Relaxed structures from a DFT study of SiMe3(NHSiMe3) adsorbed on Si(100)-(2×1), with one Cl on each dimer atom

They can include metastable forms and reference structures, such as a clean host or a free molecule. Learned potentials proposed many of the starting structures, and made any amorphous part.

A slab (C6Cl8H35NSi58), relaxed in r2SCAN+rVV10 with the first 32 atoms held:
108
Lattice="10.8715 0 0 0 10.8715 0 0 0 35" pbc="T T F"
H 0.805 0.805 5.004
H 6.24 0.804 5
H 1.913 1.913 5.004
H 7.35 1.914 5
H 3.523 3.523 5.004
H 8.958 3.522 5
H 4.63 4.63 5.004
H 10.068 4.632 5
H 0.804 6.24 5
H 6.241 6.241 5.004
H 7.348 7.348 5.004
H 1.914 7.35 5
H 3.522 8.958 5
H 8.959 8.959 5.004
H 4.632 10.068 5
H 10.066 10.066 5.004
Si 0 0 5.927
Si 5.436 0 5.927
Si 2.718 2.718 5.927
Si 8.154 2.718 5.927
Si 0 5.436 5.927
Si 5.436 5.436 5.927
Si 2.718 8.154 5.927
Si 8.154 8.154 5.927
Si 4.077 1.359 7.286
Si 9.513 1.359 7.286
Si 1.359 4.077 7.286
Si 6.795 4.077 7.286
Si 4.077 6.795 7.286
Si 9.513 6.795 7.286
Si 1.359 9.513 7.286
Si 6.795 9.513 7.286
Si 8.132 0.022 8.643
Si 5.458 2.696 8.643
Si 10.85 2.74 8.643
Si 8.176 5.414 8.642
Si 2.697 5.457 8.643
Si 0.022 8.132 8.643
Si 5.414 8.176 8.642
Si 2.74 10.85 8.642
Si 1.36 1.36 9.922
Si 4.078 4.077 9.924
Si 6.795 6.794 9.921
Si 9.512 9.513 9.923
Si 6.795 1.36 10.078
Si 9.513 4.078 10.077
Si 1.36 6.794 10.078
Si 4.076 9.513 10.076
Si 0.001 0.001 11.242
Si 2.718 2.718 11.246
Si 5.438 5.436 11.246
Si 8.152 8.153 11.243
Si 5.435 0 11.473
Si 8.155 2.72 11.474
Si 0.001 5.435 11.475
Si 2.719 8.153 11.473
Si 9.581 1.296 12.722
Si 4.012 1.424 12.726
Si 1.424 4.01 12.728
Si 6.731 4.143 12.729
Si 4.145 6.731 12.726
Si 9.446 6.861 12.723
Si 6.857 9.446 12.723
Si 1.294 9.579 12.722
Si 2.217 0.499 13.938
Si 0.506 2.211 13.942
Si 4.933 3.221 13.939
Si 3.224 4.933 13.936
Si 7.652 5.942 13.941
Si 5.939 7.651 13.944
Si 10.365 8.661 13.93
Si 8.654 10.372 13.927
Cl 8.149 0 15.861
Cl 0.013 2.705 15.877
Cl 5.426 2.728 15.877
Cl 2.734 5.439 15.87
Cl 8.159 5.449 15.878
Cl 5.444 8.142 15.883
Cl 10.834 8.183 15.877
Cl 2.718 10.86 15.868
H 0.076 5.519 17.36
H 10.62 10.713 17.588
H 2.219 7.847 17.859
C 0.191 5.271 18.418
H 0.967 4.505 18.494
H 9.459 7.578 18.625
H 7.785 9.742 18.639
H 1.158 10.521 18.627
C 0.09 10.754 18.625
H 10.125 4.822 18.76
C 2.25 7.517 18.901
H 10.847 0.914 18.972
H 3.066 6.796 19.002
N 10.201 7.914 19.225
Si 0.617 6.775 19.444
H 2.508 8.386 19.513
C 8.188 9.966 19.631
Si 10.012 9.566 19.717
H 8 0.152 19.829
H 7.619 9.382 20.359
C 0.787 6.256 21.233
H 1.57 5.501 21.345
H 0.857 9.564 21.52
C 10.656 9.769 21.46
H 10.725 5.829 21.607
H 10.507 10.795 21.805
H 1.047 7.097 21.879
H 10.15 9.1 22.159

A slab (C6Cl8H35NSi58), relaxed in r2SCAN+rVV10 with the first 32 atoms held:
108
Lattice="10.8715 0 0 0 10.8715 0 0 0 35" pbc="T T F"
H 0.805 0.805 5.004
H 6.24 0.804 5
H 1.913 1.913 5.004
H 7.35 1.914 5
H 3.523 3.523 5.004
H 8.958 3.522 5
H 4.63 4.63 5.004
H 10.068 4.632 5
H 0.804 6.24 5
H 6.241 6.241 5.004
H 7.348 7.348 5.004
H 1.914 7.35 5
H 3.522 8.958 5
H 8.959 8.959 5.004
H 4.632 10.068 5
H 10.066 10.066 5.004
Si 0 0 5.927
Si 5.436 0 5.927
Si 2.718 2.718 5.927
Si 8.154 2.718 5.927
Si 0 5.436 5.927
Si 5.436 5.436 5.927
Si 2.718 8.154 5.927
Si 8.154 8.154 5.927
Si 4.077 1.359 7.286
Si 9.513 1.359 7.286
Si 1.359 4.077 7.286
Si 6.795 4.077 7.286
Si 4.077 6.795 7.286
Si 9.513 6.795 7.286
Si 1.359 9.513 7.286
Si 6.795 9.513 7.286
Si 8.132 0.022 8.643
Si 5.457 2.696 8.642
Si 10.85 2.74 8.644
Si 8.176 5.414 8.642
Si 2.696 5.458 8.643
Si 0.022 8.132 8.641
Si 5.415 8.176 8.644
Si 2.74 10.851 8.643
Si 1.36 1.359 9.924
Si 4.077 4.077 9.921
Si 6.796 6.795 9.923
Si 9.514 9.512 9.92
Si 6.794 1.36 10.076
Si 9.511 4.077 10.078
Si 1.359 6.796 10.076
Si 4.077 9.515 10.078
Si 2.72 2.72 11.246
Si 5.437 5.434 11.243
Si 8.157 8.155 11.243
Si 0.001 10.869 11.244
Si 5.436 0.004 11.476
Si 8.151 2.718 11.475
Si -0.001 5.438 11.473
Si 2.717 8.156 11.472
Si 9.576 1.29 12.721
Si 4.012 1.428 12.73
Si 1.423 4.014 12.723
Si 6.727 4.142 12.73
Si 4.143 6.731 12.717
Si 9.448 6.861 12.726
Si 6.864 9.45 12.722
Si 1.295 9.578 12.728
Si 2.213 0.508 13.939
Si 0.501 2.214 13.927
Si 4.925 3.23 13.945
Si 3.216 4.943 13.935
Si 7.649 5.941 13.937
Si 5.941 7.652 13.928
Si 10.371 8.655 13.942
Si 8.659 10.367 13.941
Cl 2.698 0.032 15.882
Cl 5.404 2.745 15.89
Cl 10.869 2.707 15.861
Cl 2.712 5.473 15.864
Cl 8.147 5.454 15.874
Cl 0.004 8.15 15.876
Cl 5.437 8.156 15.859
Cl 8.159 10.866 15.875
H 10.836 5.232 17.427
H 3.091 8.586 17.74
H 2.423 3.195 17.853
H 9.892 4.192 18.5
C 10.588 5.036 18.472
H 4.501 8.289 18.763
C 3.464 8.635 18.766
H 1.389 2.265 18.932
C 2.079 3.112 18.886
H 3.283 5.682 18.871
H 10.057 5.912 18.853
H 0.217 8.254 18.912
H 3.47 9.684 19.073
N 2.409 5.97 19.292
H 2.944 2.868 19.51
Si 1.258 4.685 19.474
Si 2.405 7.593 19.899
C 0.653 8.245 19.914
H 0.643 9.271 20.291
H 10.868 7.658 20.559
C 0.753 4.499 21.267
H 0.011 3.705 21.386
C 3.092 7.684 21.638
H 0.31 5.417 21.66
H 4.117 7.306 21.675
H 1.612 4.252 21.896
H 3.103 8.711 22.014
H 2.495 7.083 22.328
